Relaxed surfaces of Ca3MoO6 (P21/c)

Miller indices refer to the conventional cell with roughly a = 5.5 Å, b = 5.8 Å, c = 9.7 Å, beta = 124.6°. A slab's termination, or an adsorbate's site, needn't be the most stable one. Unless it was free, the lattice is the bulk crystal's, which may come from another functional.

A (111) slab (36 Ca, 12 Mo and 72 O atoms), relaxed in r2SCAN+rVV10 with the first 44 atoms held:
120
Lattice="7.9841 0 0 -0.4531 11.2324 0 0 0 31.5752" pbc="T T F"
O 3.638 6.417 12.726
O 4.734 0.963 12.795
O 7.832 1.763 13.145
O 0.491 7.541 13.214
O 3.28 9.747 13.286
O 3.958 3.828 13.589
O 5.981 5.591 13.781
Ca 6.086 2.946 14.123
Ca 1.963 2.919 14.291
O 5.735 10.475 14.282
Ca 0.175 5.569 14.379
Mo 4.167 5.569 14.379
Ca -0.051 11.185 14.379
Mo 3.941 11.185 14.379
O 2.6 0.663 14.475
Ca 6.372 8.219 14.466
Ca 2.249 8.192 14.634
O 2.354 5.547 14.976
O 4.377 7.311 15.169
O 5.055 1.392 15.472
O -0.14 3.597 15.543
O 0.503 9.375 15.612
O 4.697 4.721 16.032
O 3.601 10.176 15.963
O 7.486 6.927 16.104
O 0.18 1.008 16.406
O 2.202 2.772 16.599
Ca 2.307 0.126 16.941
Ca 6.169 0.1 17.109
O 1.957 7.655 17.1
Mo 0.389 2.749 17.196
Ca 4.381 2.749 17.196
Mo 0.163 8.365 17.196
Ca 4.155 8.365 17.196
Ca 2.593 5.399 17.284
O 6.353 9.076 17.293
Ca 6.455 5.372 17.452
O 6.56 2.727 17.794
O 0.599 4.491 17.987
O 0.824 9.804 18.289
O 4.065 0.777 18.361
O 4.709 6.555 18.43
O 0.919 1.902 18.85
O -0.178 7.356 18.781
O 3.426 4.407 7.655
O -0.217 7.829 7.747
O 0.343 2.165 7.837
O 3.628 9.549 7.993
O 5.535 11.231 8.191
Ca -0.015 5.81 8.504
Ca 5.9 8.614 8.45
Ca 0.218 0.175 8.602
Ca 1.622 8.576 8.674
Ca 6.437 2.706 8.762
O 5.78 4.982 8.81
Ca 2.161 2.687 8.852
Mo 3.938 5.456 8.972
O 2.273 6.372 8.984
Mo 3.888 11.07 8.966
O 1.971 11.168 9.135
O 4.315 1.731 9.255
O 4.671 7.126 9.665
O 0.534 3.947 10.062
O 7.348 9.479 10.073
O 7.471 1.393 10.455
O 3.584 4.554 10.48
O 4.27 10.423 10.596
O -0.21 6.767 10.651
O 1.771 8.553 10.991
O 1.957 2.052 11.403
Ca 1.77 5.787 11.371
Ca 4.185 2.687 11.534
Mo 0.181 2.811 11.528
Ca 5.866 5.773 11.467
Ca 3.954 8.335 11.567
Mo -0.058 8.44 11.552
O 6.349 3.488 11.654
Ca 2.068 11.01 11.69
Ca 6.133 11.081 11.884
O 6.125 8.293 12.168
O 0.166 10.126 12.465
O 0.825 4.211 12.698
O 3.731 4.108 18.877
O 3.938 9.425 19.11
O 6.416 0.025 19.408
Ca 5.955 8.47 19.691
O 6.192 4.83 19.921
Ca 2.035 8.541 19.885
Mo 4.376 5.507 20.047
Ca 0.372 5.631 20.041
Mo 4.161 11.111 20.023
Ca 0.15 11.216 20.008
Ca 6.675 2.546 20.108
Ca 2.786 2.531 20.204
O 2.6 6.266 20.172
O 2.333 10.997 20.584
O 4.767 1.551 20.924
O -0.167 9.128 20.979
O 0.973 3.764 21.095
O 5.07 6.925 21.12
O 4.022 4.371 21.513
O 4.739 10.072 21.502
O 7.869 1.192 21.91
O 0.241 6.587 22.32
O 2.133 8.383 22.44
O 2.284 1.947 22.591
Mo 0.619 2.862 22.603
Mo 0.216 8.481 22.609
Ca 2.395 5.632 22.723
O 6.761 3.336 22.765
Ca 6.104 5.612 22.813
Ca 2.481 10.974 22.901
Ca 4.339 8.143 22.973
Ca 4.572 2.508 23.071
Ca 6.187 10.937 23.125
O 6.553 8.32 23.385
O 0.476 10.002 23.583
O 4.214 6.153 23.738
O 4.774 0.489 23.828
O 1.131 3.912 23.92
